Relaxed structures from a DFT study of gaseous SiF(NH2); name: amidofluorosilicon

They can include metastable forms and fragments. An ion may have rearranged or come apart. Learned potentials proposed many of the starting structures.

The neutral form of SiF(NH2) (1 F, 2 H, 1 N and 1 Si atoms, singlet), relaxed in ωB97X-D3(BJ):
5
pbc="F F F"
Si 1.022 -0.143 -0.685
F 0.016 -0.927 -1.695
N -0.105 0.264 0.525
H -1.087 0.025 0.503
H 0.154 0.781 1.352

The cation of SiF(NH2) (1 F, 2 H, 1 N and 1 Si atoms, charge +1, doublet), relaxed in ωB97X-D3(BJ):
5
pbc="F F F"
Si 0.7 -0.322 -0.772
F -0.198 -1.045 -1.811
N -0.006 0.314 0.562
H -1.007 0.254 0.734
H 0.511 0.8 1.287

The anion of SiF(NH2) (1 F, 2 H, 1 N and 1 Si atoms, charge -1, doublet), relaxed in ωB97X-D3(BJ):
5
pbc="F F F"
Si 0.738 0.241 -1.04
F 0.198 -1.359 -1.324
N -0.072 0.582 0.547
H -1.086 0.562 0.511
H 0.221 -0.026 1.305
